Relaxed structures from a DFT study of Ni on C's site in C (Fd-3m)

They can include metastable forms and reference structures, such as a clean host or a free molecule. Learned potentials proposed many of the starting structures, and made any amorphous part.

A periodic cell (C215Ni, net moment 2 μB), relaxed in HSE06:
216
Lattice="0 0 10.6793 0 -10.6793 0 10.6793 0 0" pbc="T T T"
C 2.101 -4.771 0.275
C 0.441 -10.239 0.444
C 4.005 -10.236 0.445
C 7.566 -10.236 0.445
C 2.219 -8.465 0.449
C 5.797 -8.467 0.446
C 9.341 -8.458 0.445
C 4.086 -6.756 0.363
C 0.439 -6.676 0.444
C 7.566 -6.675 0.445
C 5.795 -4.889 0.449
C 9.343 -4.894 0.442
C 0.425 -3.094 0.437
C 4.006 -3.108 0.444
C 7.569 -3.11 0.444
C 2.224 -1.333 0.442
C 5.788 -1.331 0.445
C 9.34 -1.33 0.443
C 10.219 -9.361 1.336
C 3.113 -9.35 1.336
C 6.68 -9.35 1.336
C 1.301 -7.606 1.348
C 4.905 -7.575 1.338
C 8.454 -7.567 1.335
C 6.68 -5.783 1.336
C 10.232 -5.788 1.332
C 1.316 -3.986 1.315
C 4.937 -3.97 1.348
C 8.457 -4.004 1.334
C 3.118 -2.223 1.332
C 6.691 -2.209 1.336
C 10.226 -2.216 1.331
C 1.334 -0.447 1.334
C 4.897 -0.444 1.335
C 8.454 -0.444 1.335
Ni 3.065 -5.735 1.385
C 2.223 -10.24 2.227
C 5.787 -10.236 2.227
C 9.338 -10.242 2.225
C 0.414 -8.488 2.226
C 4.001 -8.465 2.23
C 7.566 -8.457 2.227
C 5.795 -6.671 2.23
C 9.343 -6.678 2.226
C 0.444 -4.902 2.218
C 7.57 -4.893 2.227
C 2.232 -3.114 2.218
C 5.818 -3.084 2.226
C 9.346 -3.114 2.223
C 0.444 -1.336 2.223
C 4.008 -1.333 2.226
C 7.573 -1.328 2.225
C 2.101 -6.845 2.348
C 4.175 -4.771 2.348
C 1.329 -9.36 3.121
C 4.895 -9.348 3.117
C 8.453 -9.348 3.117
C 3.102 -7.606 3.149
C 6.678 -7.565 3.117
C 10.224 -7.574 3.118
C 1.316 -5.804 3.133
C 4.936 -5.771 3.149
C 8.457 -5.786 3.116
C 3.134 -3.986 3.133
C 6.69 -3.999 3.121
C 10.237 -4.008 3.112
C 1.338 -2.228 3.112
C 4.904 -2.215 3.118
C 8.459 -2.223 3.116
C 3.116 -0.447 3.116
C 6.678 -0.443 3.117
C 10.233 -0.449 3.116
C 0.442 -10.243 4.008
C 4.006 -10.239 4.009
C 7.565 -10.234 4.007
C 2.224 -8.488 4.035
C 5.785 -8.455 4.006
C 9.34 -8.459 4.008
C 0.425 -6.682 4.025
C 4.006 -6.676 4.011
C 7.569 -6.675 4.009
C 2.232 -4.902 4.006
C 5.818 -4.894 4.035
C 9.346 -4.896 4.006
C 0.449 -3.119 4.001
C 4.013 -3.094 4.025
C 7.573 -3.112 4.008
C 2.226 -1.336 4.006
C 5.79 -1.33 4.008
C 9.346 -1.337 4.005
C 3.113 -9.361 4.91
C 6.675 -9.344 4.896
C 10.233 -9.348 4.896
C 1.331 -7.574 4.905
C 4.896 -7.566 4.898
C 8.454 -7.567 4.898
C 3.118 -5.788 4.897
C 6.691 -5.783 4.91
C 10.226 -5.788 4.903
C 1.338 -4.008 4.892
C 4.904 -4.001 4.905
C 8.459 -4.004 4.896
C 3.119 -2.216 4.903
C 6.679 -2.223 4.896
C 10.237 -2.227 4.893
C 1.334 -0.449 4.896
C 4.898 -0.444 4.898
C 8.455 -0.446 4.895
C 2.225 -10.242 5.791
C 5.786 -10.233 5.786
C 9.344 -10.236 5.785
C 0.441 -8.459 5.789
C 4.005 -8.458 5.789
C 7.564 -8.455 5.786
C 2.224 -6.678 5.786
C 5.788 -6.675 5.789
C 9.34 -6.676 5.789
C 0.444 -4.896 5.783
C 4.008 -4.894 5.786
C 7.572 -4.895 5.791
C 2.226 -3.114 5.783
C 5.79 -3.111 5.789
C 9.346 -3.115 5.783
C 0.445 -1.337 5.783
C 4.007 -1.33 5.789
C 7.566 -1.334 5.785
C 1.333 -9.348 6.676
C 4.896 -9.345 6.676
C 8.454 -9.345 6.675
C 3.115 -7.567 6.675
C 6.675 -7.566 6.676
C 10.231 -7.567 6.676
C 1.334 -5.786 6.672
C 4.897 -5.785 6.675
C 8.454 -5.784 6.676
C 3.116 -4.004 6.672
C 6.678 -4.003 6.676
C 10.233 -4.004 6.67
C 1.334 -2.223 6.67
C 4.898 -2.222 6.676
C 8.455 -2.224 6.674
C 3.115 -0.444 6.676
C 6.675 -0.444 6.675
C 10.234 -0.446 6.674
C 0.443 -10.234 7.564
C 4.005 -10.236 7.563
C 7.564 -10.234 7.565
C 2.223 -8.457 7.563
C 5.786 -8.455 7.564
C 9.343 -8.455 7.565
C 0.441 -6.675 7.56
C 4.005 -6.675 7.563
C 7.566 -6.675 7.563
C 2.223 -4.893 7.559
C 5.787 -4.893 7.563
C 9.338 -4.895 7.557
C 0.442 -3.112 7.556
C 4.006 -3.11 7.56
C 7.565 -3.113 7.564
C 2.225 -1.328 7.557
C 5.786 -1.333 7.565
C 9.344 -1.334 7.563
C 3.113 -9.35 8.449
C 3.113 -5.783 8.449
C 6.68 -5.783 8.449
C 10.219 -5.783 8.438
C 1.329 -3.999 8.439
C 3.113 -2.209 8.438
C 6.674 -9.344 8.455
C 10.233 -9.345 8.454
C 1.333 -7.565 8.451
C 4.895 -7.565 8.451
C 8.453 -7.566 8.454
C 4.895 -4.003 8.451
C 8.453 -4.003 8.451
C 6.675 -2.223 8.454
C 10.233 -2.223 8.451
C 1.333 -0.443 8.451
C 4.896 -0.443 8.454
C 8.454 -0.444 8.454
C 2.223 -10.236 9.342
C 5.786 -10.235 9.344
C 9.343 -10.233 9.343
C 0.444 -8.455 9.344
C 4.004 -8.467 9.332
C 7.565 -8.455 9.344
C 2.22 -6.671 9.334
C 5.797 -6.674 9.332
C 9.341 -6.675 9.341
C 0.414 -4.894 9.311
C 4.001 -4.889 9.334
C 7.566 -4.893 9.342
C 2.224 -3.084 9.311
C 5.785 -3.114 9.344
C 9.34 -3.111 9.34
C 0.441 -1.33 9.34
C 4.005 -1.331 9.341
C 7.564 -1.333 9.343
C 1.333 -9.348 10.234
C 4.895 -9.347 10.234
C 8.453 -9.345 10.233
C 3.112 -7.575 10.224
C 6.678 -7.565 10.234
C 10.231 -7.566 10.233
C 1.301 -5.771 10.193
C 4.905 -5.781 10.224
C 8.454 -5.785 10.232
C 3.102 -3.971 10.193
C 6.678 -4.003 10.234
C 10.224 -4.001 10.225
C 1.331 -2.215 10.225
C 4.896 -2.222 10.233
C 8.454 -2.222 10.232
C 3.115 -0.444 10.232
C 6.675 -0.443 10.233
C 10.231 -0.444 10.232

A periodic cell (C215Ni, charge +1, net moment 1 μB), relaxed in HSE06:
216
Lattice="0 0 10.6793 0 -10.6793 0 10.6793 0 0" pbc="T T T"
C 2.118 -4.72 0.271
C 0.442 -10.236 0.446
C 4.006 -10.237 0.445
C 7.567 -10.236 0.445
C 5.8 -8.471 0.442
C 9.344 -8.455 0.447
C 4.108 -6.768 0.351
C 7.567 -6.675 0.445
C 5.791 -4.894 0.445
C 9.343 -4.893 0.443
C 0.422 -3.088 0.434
C 4.003 -3.099 0.437
C 7.566 -3.113 0.444
C 2.223 -1.329 0.441
C 5.787 -1.331 0.443
C 9.338 -1.329 0.443
C 2.226 -8.466 0.45
C 0.446 -6.668 0.451
C 3.116 -9.352 1.338
C 6.681 -9.351 1.337
C 10.224 -9.355 1.337
C 1.319 -7.596 1.349
C 4.907 -7.58 1.338
C 8.455 -7.565 1.336
Ni 3.002 -5.785 1.335
C 6.677 -5.785 1.335
C 10.234 -5.785 1.335
C 1.319 -3.973 1.321
C 4.907 -3.989 1.331
C 8.455 -4.004 1.334
C 3.116 -2.217 1.331
C 6.681 -2.218 1.333
C 10.224 -2.214 1.333
C 1.332 -0.445 1.335
C 4.897 -0.445 1.335
C 8.452 -0.445 1.335
C 2.223 -10.24 2.228
C 5.787 -10.238 2.226
C 9.338 -10.24 2.227
C 0.422 -8.482 2.236
C 4.003 -8.47 2.233
C 7.566 -8.457 2.226
C 5.791 -6.675 2.225
C 9.343 -6.677 2.227
C 0.446 -4.901 2.219
C 7.567 -4.894 2.225
C 2.226 -3.103 2.219
C 5.8 -3.098 2.228
C 9.344 -3.114 2.223
C 0.442 -1.333 2.224
C 4.006 -1.332 2.225
C 7.567 -1.333 2.225
C 4.108 -4.801 2.318
C 2.118 -6.849 2.399
C 1.33 -9.361 3.126
C 4.897 -9.351 3.119
C 8.452 -9.348 3.117
C 6.676 -7.566 3.117
C 10.225 -7.572 3.122
C 1.319 -5.799 3.146
C 4.907 -5.788 3.13
C 8.455 -5.786 3.116
C 3.114 -3.992 3.127
C 6.68 -4.003 3.116
C 10.237 -4.007 3.113
C 1.334 -2.223 3.114
C 4.898 -2.219 3.116
C 8.455 -2.225 3.115
C 3.115 -0.447 3.117
C 6.676 -0.446 3.116
C 10.231 -0.448 3.117
C 3.11 -7.618 3.168
C 0.44 -10.243 4.01
C 4.005 -10.241 4.01
C 7.564 -10.236 4.006
C 2.221 -8.496 4.046
C 5.785 -8.457 4.007
C 9.339 -8.459 4.01
C 0.422 -6.686 4.032
C 4.003 -6.682 4.02
C 7.566 -6.676 4.007
C 2.226 -4.9 4.016
C 5.8 -4.892 4.021
C 9.344 -4.896 4.005
C 0.446 -3.117 4.003
C 4.011 -3.1 4.02
C 7.567 -3.114 4.006
C 2.224 -1.335 4.006
C 5.788 -1.333 4.007
C 9.343 -1.337 4.005
C 3.114 -9.365 4.915
C 6.675 -9.346 4.896
C 10.231 -9.348 4.898
C 1.33 -7.576 4.911
C 4.897 -7.568 4.902
C 8.452 -7.567 4.898
C 3.116 -5.788 4.902
C 6.681 -5.786 4.901
C 10.224 -5.787 4.905
C 1.334 -4.005 4.897
C 4.898 -4.003 4.9
C 8.455 -4.005 4.894
C 3.114 -2.22 4.9
C 6.676 -2.225 4.895
C 10.233 -2.226 4.893
C 1.333 -0.449 4.898
C 4.897 -0.447 4.897
C 8.454 -0.446 4.895
C 2.224 -10.243 5.794
C 5.785 -10.235 5.786
C 9.342 -10.236 5.786
C 0.44 -8.46 5.793
C 4.005 -8.46 5.791
C 7.564 -8.456 5.786
C 2.223 -6.678 5.791
C 5.787 -6.676 5.788
C 9.338 -6.676 5.79
C 0.442 -4.895 5.786
C 4.006 -4.895 5.787
C 7.567 -4.894 5.786
C 2.224 -3.113 5.784
C 5.788 -3.112 5.786
C 9.343 -3.114 5.782
C 0.443 -1.336 5.783
C 4.006 -1.333 5.787
C 7.565 -1.335 5.785
C 1.333 -9.348 6.679
C 4.897 -9.346 6.676
C 8.454 -9.345 6.676
C 3.115 -7.567 6.677
C 6.676 -7.566 6.676
C 10.231 -7.566 6.678
C 1.332 -5.785 6.675
C 4.897 -5.785 6.675
C 8.452 -5.785 6.675
C 3.115 -4.002 6.672
C 6.676 -4.003 6.673
C 10.231 -4.003 6.671
C 1.333 -2.221 6.67
C 4.897 -2.223 6.673
C 8.454 -2.224 6.673
C 3.114 -0.445 6.675
C 6.675 -0.445 6.675
C 10.233 -0.445 6.675
C 0.443 -10.233 7.566
C 4.006 -10.236 7.562
C 7.565 -10.234 7.564
C 2.224 -8.456 7.565
C 5.788 -8.457 7.563
C 9.343 -8.455 7.567
C 0.442 -6.674 7.563
C 4.006 -6.675 7.562
C 7.567 -6.675 7.563
C 2.223 -4.891 7.558
C 5.787 -4.893 7.561
C 9.338 -4.893 7.559
C 0.44 -3.109 7.556
C 4.005 -3.109 7.558
C 7.564 -3.113 7.563
C 2.224 -1.326 7.555
C 5.785 -1.334 7.564
C 9.342 -1.333 7.563
C 3.114 -9.349 8.449
C 4.898 -7.566 8.449
C 3.116 -5.781 8.447
C 6.681 -5.783 8.448
C 10.224 -5.782 8.444
C 1.33 -3.994 8.438
C 4.897 -4.001 8.447
C 3.114 -2.204 8.434
C 6.676 -9.344 8.454
C 10.233 -9.343 8.456
C 1.334 -7.564 8.452
C 8.455 -7.565 8.455
C 8.452 -4.002 8.451
C 6.675 -2.223 8.453
C 10.231 -2.221 8.451
C 1.333 -0.441 8.451
C 4.897 -0.443 8.452
C 8.454 -0.444 8.454
C 2.224 -10.234 9.343
C 5.788 -10.236 9.342
C 9.343 -10.232 9.344
C 0.446 -8.453 9.346
C 4.011 -8.469 9.329
C 7.567 -8.455 9.343
C 2.226 -6.669 9.333
C 5.8 -6.678 9.328
C 9.344 -6.673 9.344
C 0.422 -4.884 9.317
C 4.003 -4.887 9.329
C 7.566 -4.893 9.342
C 2.221 -3.073 9.303
C 5.785 -3.113 9.342
C 9.339 -3.11 9.339
C 0.44 -1.326 9.339
C 4.005 -1.328 9.339
C 7.564 -1.333 9.343
C 1.334 -9.346 10.235
C 4.898 -9.35 10.233
C 8.455 -9.344 10.234
C 3.114 -7.577 10.222
C 6.68 -7.566 10.233
C 10.237 -7.563 10.236
C 1.319 -5.77 10.203
C 4.907 -5.781 10.219
C 8.455 -5.784 10.233
C 3.11 -3.951 10.181
C 6.676 -4.003 10.232
C 10.225 -3.998 10.227
C 1.33 -2.209 10.223
C 4.897 -2.218 10.23
C 8.452 -2.222 10.232
C 3.115 -0.442 10.232
C 6.676 -0.444 10.233
C 10.231 -0.442 10.232

A periodic cell (C215Ni, charge +2), relaxed in HSE06:
216
Lattice="0 0 10.6793 0 -10.6793 0 10.6793 0 0" pbc="T T T"
C 4.136 -6.805 0.314
C 2.094 -4.764 0.314
C 0.442 -10.236 0.445
C 4.007 -10.239 0.443
C 7.569 -10.238 0.443
C 2.227 -8.467 0.447
C 5.808 -8.478 0.433
C 9.342 -8.457 0.445
C 0.432 -6.673 0.447
C 7.569 -6.676 0.443
C 5.797 -4.896 0.447
C 9.34 -4.893 0.443
C 0.421 -3.091 0.433
C 4.003 -3.102 0.447
C 7.567 -3.112 0.445
C 2.223 -1.33 0.443
C 5.787 -1.333 0.445
C 9.34 -1.331 0.443
C 3.115 -9.351 1.335
C 6.683 -9.353 1.336
C 10.226 -9.353 1.334
C 1.315 -7.584 1.334
C 4.915 -7.584 1.336
C 8.454 -7.567 1.335
Ni 3.115 -5.785 1.335
C 6.682 -5.785 1.335
C 10.227 -5.785 1.335
C 1.315 -3.985 1.336
C 4.915 -3.985 1.334
C 8.454 -4.002 1.335
C 3.115 -2.218 1.335
C 6.683 -2.216 1.334
C 10.226 -2.216 1.336
C 1.333 -0.445 1.335
C 4.897 -0.445 1.335
C 8.454 -0.445 1.335
C 2.223 -10.239 2.227
C 5.787 -10.236 2.225
C 9.34 -10.238 2.227
C 0.421 -8.478 2.237
C 4.003 -8.467 2.223
C 7.567 -8.457 2.225
C 5.797 -6.673 2.223
C 9.34 -6.676 2.227
C 0.432 -4.896 2.223
C 7.569 -4.893 2.227
C 2.227 -3.102 2.223
C 5.808 -3.091 2.237
C 9.342 -3.112 2.225
C 0.442 -1.333 2.225
C 4.007 -1.33 2.227
C 7.569 -1.331 2.227
C 2.094 -6.805 2.356
C 4.136 -4.764 2.356
C 1.33 -9.354 3.12
C 4.896 -9.348 3.117
C 8.453 -9.347 3.117
C 3.116 -7.584 3.135
C 6.678 -7.566 3.117
C 10.224 -7.57 3.12
C 1.315 -5.784 3.135
C 4.915 -5.785 3.135
C 8.454 -5.785 3.117
C 3.114 -3.985 3.135
C 6.685 -4 3.12
C 10.231 -4.003 3.117
C 1.333 -2.222 3.117
C 4.9 -2.215 3.12
C 8.456 -2.222 3.117
C 3.115 -0.445 3.117
C 6.677 -0.443 3.117
C 10.232 -0.446 3.117
C 0.44 -10.24 4.009
C 4.005 -10.236 4.007
C 7.564 -10.234 4.006
C 2.213 -8.478 4.029
C 5.785 -8.454 4.005
C 9.338 -8.459 4.009
C 0.421 -6.686 4.029
C 4.003 -6.673 4.017
C 7.567 -6.675 4.007
C 2.227 -4.896 4.017
C 5.808 -4.883 4.029
C 9.342 -4.894 4.007
C 0.445 -3.115 4.005
C 4.017 -3.091 4.029
C 7.57 -3.11 4.009
C 2.225 -1.333 4.007
C 5.789 -1.329 4.009
C 9.344 -1.335 4.006
C 3.116 -9.353 4.903
C 6.675 -9.345 4.895
C 10.232 -9.347 4.897
C 1.33 -7.57 4.905
C 4.896 -7.566 4.898
C 8.453 -7.566 4.897
C 3.115 -5.785 4.902
C 6.683 -5.786 4.903
C 10.226 -5.783 4.903
C 1.333 -4.003 4.898
C 4.9 -4 4.905
C 8.456 -4.003 4.897
C 3.113 -2.216 4.903
C 6.677 -2.222 4.897
C 10.234 -2.224 4.895
C 1.333 -0.446 4.897
C 4.896 -0.443 4.897
C 8.454 -0.445 4.896
C 2.223 -10.238 5.789
C 5.786 -10.234 5.785
C 9.343 -10.236 5.786
C 0.44 -8.459 5.791
C 4.005 -8.457 5.787
C 7.564 -8.456 5.785
C 2.223 -6.676 5.789
C 5.787 -6.675 5.787
C 9.34 -6.677 5.789
C 0.442 -4.894 5.787
C 4.007 -4.893 5.789
C 7.569 -4.893 5.789
C 2.225 -3.112 5.787
C 5.789 -3.11 5.791
C 9.344 -3.113 5.785
C 0.443 -1.335 5.785
C 4.007 -1.331 5.789
C 7.566 -1.334 5.786
C 1.333 -9.347 6.676
C 4.896 -9.347 6.673
C 8.454 -9.345 6.675
C 3.115 -7.567 6.675
C 6.677 -7.566 6.673
C 10.232 -7.566 6.676
C 1.333 -5.785 6.675
C 4.897 -5.785 6.675
C 8.454 -5.785 6.675
C 3.115 -4.002 6.675
C 6.677 -4.003 6.676
C 10.232 -4.003 6.673
C 1.333 -2.222 6.673
C 4.896 -2.222 6.676
C 8.454 -2.224 6.675
C 3.115 -0.445 6.675
C 6.676 -0.445 6.675
C 10.233 -0.445 6.675
C 0.443 -10.234 7.565
C 4.007 -10.238 7.56
C 7.566 -10.236 7.563
C 2.225 -8.457 7.562
C 5.789 -8.459 7.559
C 9.344 -8.456 7.565
C 0.442 -6.675 7.562
C 4.007 -6.676 7.56
C 7.569 -6.677 7.56
C 2.223 -4.893 7.56
C 5.787 -4.894 7.562
C 9.34 -4.893 7.56
C 0.44 -3.11 7.559
C 4.005 -3.112 7.562
C 7.564 -3.113 7.565
C 2.223 -1.331 7.56
C 5.786 -1.335 7.565
C 9.343 -1.334 7.563
C 3.113 -9.353 8.446
C 4.9 -7.57 8.444
C 3.115 -5.785 8.447
C 6.683 -5.783 8.446
C 10.226 -5.786 8.446
C 1.33 -4 8.444
C 3.116 -2.216 8.446
C 6.677 -9.347 8.452
C 10.234 -9.345 8.454
C 1.333 -7.566 8.451
C 8.456 -7.566 8.452
C 4.896 -4.003 8.451
C 8.453 -4.003 8.452
C 6.675 -2.224 8.454
C 10.232 -2.222 8.452
C 1.333 -0.443 8.452
C 4.896 -0.446 8.452
C 8.454 -0.445 8.453
C 2.225 -10.236 9.342
C 5.789 -10.24 9.34
C 9.344 -10.234 9.343
C 0.445 -8.454 9.344
C 4.017 -8.478 9.321
C 7.57 -8.459 9.34
C 2.227 -6.673 9.332
C 5.808 -6.686 9.321
C 9.342 -6.675 9.342
C 0.421 -4.883 9.321
C 4.003 -4.896 9.332
C 7.567 -4.894 9.342
C 2.213 -3.091 9.321
C 5.785 -3.115 9.344
C 9.338 -3.11 9.34
C 0.44 -1.329 9.34
C 4.005 -1.333 9.342
C 7.564 -1.335 9.343
C 4.9 -9.354 10.229
C 1.333 -9.348 10.233
C 8.456 -9.347 10.233
C 3.114 -7.584 10.214
C 6.685 -7.57 10.229
C 10.231 -7.566 10.233
C 1.315 -5.785 10.214
C 4.915 -5.784 10.214
C 8.454 -5.785 10.232
C 3.116 -3.985 10.214
C 6.678 -4.003 10.233
C 10.224 -4 10.229
C 1.33 -2.215 10.229
C 4.896 -2.222 10.233
C 8.453 -2.222 10.233
C 3.115 -0.445 10.232
C 6.677 -0.446 10.233
C 10.232 -0.443 10.233

A periodic cell (C215Ni, charge -2, net moment 2 μB), relaxed in HSE06:
216
Lattice="0 0 10.6793 0 -10.6793 0 10.6793 0 0" pbc="T T T"
C 4.187 -6.857 0.267
C 0.444 -10.235 0.445
C 4.007 -10.237 0.443
C 7.576 -10.246 0.445
C 2.232 -8.453 0.446
C 5.824 -8.494 0.447
C 9.345 -8.457 0.445
C 0.444 -6.67 0.449
C 7.568 -6.677 0.443
C 5.783 -4.902 0.445
C 9.342 -4.893 0.445
C 2.092 -4.762 0.35
C 4 -3.114 0.449
C 7.565 -3.114 0.445
C 2.223 -1.333 0.445
C 5.787 -1.335 0.445
C 9.338 -1.328 0.446
C 0.414 -3.084 0.452
C 6.697 -9.367 1.33
C 10.223 -9.356 1.338
C 3.116 -9.343 1.334
C 4.934 -7.603 1.302
C 8.456 -7.566 1.335
Ni 3.161 -5.831 1.281
C 6.673 -5.786 1.334
C 10.234 -5.783 1.337
C 1.302 -3.972 1.319
C 8.453 -4.004 1.335
C 3.113 -2.224 1.337
C 6.686 -2.214 1.338
C 10.218 -2.208 1.333
C 1.334 -0.444 1.335
C 4.896 -0.446 1.335
C 8.456 -0.447 1.334
C 1.314 -7.58 1.359
C 4.91 -3.984 1.359
C 2.225 -10.234 2.225
C 5.789 -10.238 2.224
C 9.339 -10.24 2.224
C 0.423 -8.475 2.222
C 4.005 -8.453 2.218
C 7.568 -8.459 2.224
C 5.784 -6.675 2.218
C 9.343 -6.675 2.226
C 0.44 -4.893 2.227
C 7.564 -4.894 2.225
C 2.223 -3.11 2.227
C 5.805 -3.092 2.222
C 9.34 -3.111 2.226
C 0.441 -1.331 2.226
C 4.005 -1.333 2.226
C 7.57 -1.33 2.224
C 2.097 -6.77 2.352
C 4.1 -4.767 2.352
C 1.331 -9.35 3.119
C 4.892 -9.343 3.111
C 8.454 -9.346 3.116
C 3.091 -7.58 3.135
C 6.673 -7.562 3.111
C 10.226 -7.567 3.12
C 1.304 -5.801 3.145
C 4.91 -5.761 3.135
C 8.453 -5.784 3.116
C 3.131 -3.974 3.145
C 6.68 -4.001 3.119
C 10.232 -4.005 3.115
C 1.335 -2.222 3.115
C 4.897 -2.216 3.12
C 8.454 -2.223 3.117
C 3.114 -0.444 3.116
C 6.676 -0.444 3.116
C 10.232 -0.445 3.117
C 0.443 -10.236 4.007
C 4.005 -10.235 4.006
C 7.564 -10.234 4.004
C 2.228 -8.475 4.027
C 5.782 -8.452 4.001
C 9.341 -8.456 4.007
C 0.416 -6.668 4.034
C 4 -6.67 4.005
C 7.565 -6.675 4.006
C 2.223 -4.893 4.009
C 5.805 -4.898 4.027
C 9.341 -4.894 4.009
C 0.445 -3.115 4.005
C 3.998 -3.086 4.034
C 7.566 -3.113 4.007
C 2.224 -1.331 4.009
C 5.786 -1.331 4.007
C 9.344 -1.335 4.005
C 3.112 -9.356 4.906
C 6.674 -9.344 4.892
C 10.234 -9.344 4.896
C 1.329 -7.567 4.903
C 4.892 -7.562 4.892
C 8.453 -7.565 4.896
C 3.113 -5.783 4.895
C 6.686 -5.782 4.906
C 10.219 -5.787 4.911
C 1.335 -4.005 4.897
C 4.897 -3.999 4.903
C 8.454 -4.003 4.897
C 3.117 -2.209 4.91
C 6.675 -2.224 4.896
C 10.234 -2.225 4.895
C 1.333 -0.445 4.897
C 4.896 -0.444 4.896
C 8.454 -0.445 4.895
C 2.226 -10.239 5.79
C 5.785 -10.234 5.782
C 9.344 -10.235 5.785
C 0.443 -8.456 5.788
C 4.005 -8.457 5.785
C 7.565 -8.455 5.782
C 2.224 -6.675 5.786
C 5.787 -6.675 5.785
C 9.338 -6.673 5.791
C 0.441 -4.894 5.788
C 4.005 -4.893 5.786
C 7.57 -4.895 5.79
C 2.224 -3.111 5.788
C 5.786 -3.113 5.788
C 9.344 -3.114 5.785
C 0.444 -1.335 5.785
C 4.004 -1.329 5.791
C 7.565 -1.335 5.785
C 1.334 -9.345 6.675
C 4.897 -9.348 6.67
C 8.455 -9.345 6.674
C 3.115 -7.565 6.674
C 6.678 -7.567 6.67
C 10.234 -7.565 6.676
C 1.334 -5.784 6.676
C 4.896 -5.785 6.674
C 8.456 -5.785 6.673
C 3.114 -4.004 6.676
C 6.676 -4.004 6.675
C 10.232 -4.003 6.675
C 1.333 -2.223 6.675
C 4.896 -2.224 6.676
C 8.454 -2.225 6.675
C 3.115 -0.447 6.673
C 6.675 -0.446 6.674
C 10.234 -0.445 6.675
C 0.446 -10.234 7.565
C 4.005 -10.245 7.554
C 7.566 -10.236 7.563
C 2.226 -8.458 7.562
C 5.789 -8.459 7.557
C 9.347 -8.455 7.565
C 0.444 -6.675 7.564
C 4.007 -6.677 7.562
C 7.575 -6.675 7.554
C 2.224 -4.894 7.565
C 5.788 -4.896 7.562
C 9.339 -4.895 7.559
C 0.443 -3.113 7.562
C 4.005 -3.114 7.564
C 7.564 -3.115 7.565
C 2.226 -1.33 7.559
C 5.785 -1.338 7.565
C 9.344 -1.335 7.564
C 3.12 -9.366 8.433
C 4.903 -7.573 8.44
C 6.696 -5.79 8.433
C 10.223 -5.781 8.443
C 1.331 -4.001 8.449
C 3.112 -2.214 8.443
C 6.677 -9.347 8.452
C 10.237 -9.343 8.455
C 1.339 -7.562 8.457
C 8.459 -7.567 8.451
C 3.116 -5.786 8.456
C 4.892 -4.009 8.457
C 8.454 -4.004 8.453
C 6.674 -2.228 8.455
C 10.233 -2.224 8.454
C 1.334 -0.444 8.453
C 4.897 -0.45 8.451
C 8.455 -0.446 8.454
C 2.226 -10.237 9.341
C 5.789 -10.242 9.34
C 9.347 -10.234 9.344
C 0.449 -8.452 9.347
C 4.003 -8.493 9.307
C 7.572 -8.459 9.34
C 2.232 -6.674 9.347
C 5.823 -6.673 9.307
C 9.344 -6.675 9.342
C 0.422 -4.897 9.324
C 4.004 -4.902 9.347
C 7.567 -4.896 9.341
C 2.227 -3.092 9.324
C 5.782 -3.119 9.347
C 9.341 -3.113 9.343
C 0.443 -1.331 9.343
C 4.005 -1.335 9.342
C 7.564 -1.338 9.344
C 4.903 -9.359 10.227
C 1.339 -9.343 10.237
C 8.459 -9.348 10.232
C 3.148 -7.602 10.198
C 6.69 -7.573 10.227
C 10.237 -7.562 10.237
C 1.313 -5.76 10.22
C 4.932 -5.818 10.198
C 8.455 -5.785 10.233
C 3.09 -3.983 10.22
C 6.673 -4.009 10.237
C 10.225 -3.999 10.232
C 1.329 -2.216 10.232
C 4.892 -2.227 10.237
C 8.453 -2.224 10.233
C 3.115 -0.446 10.233
C 6.678 -0.45 10.232
C 10.234 -0.443 10.233
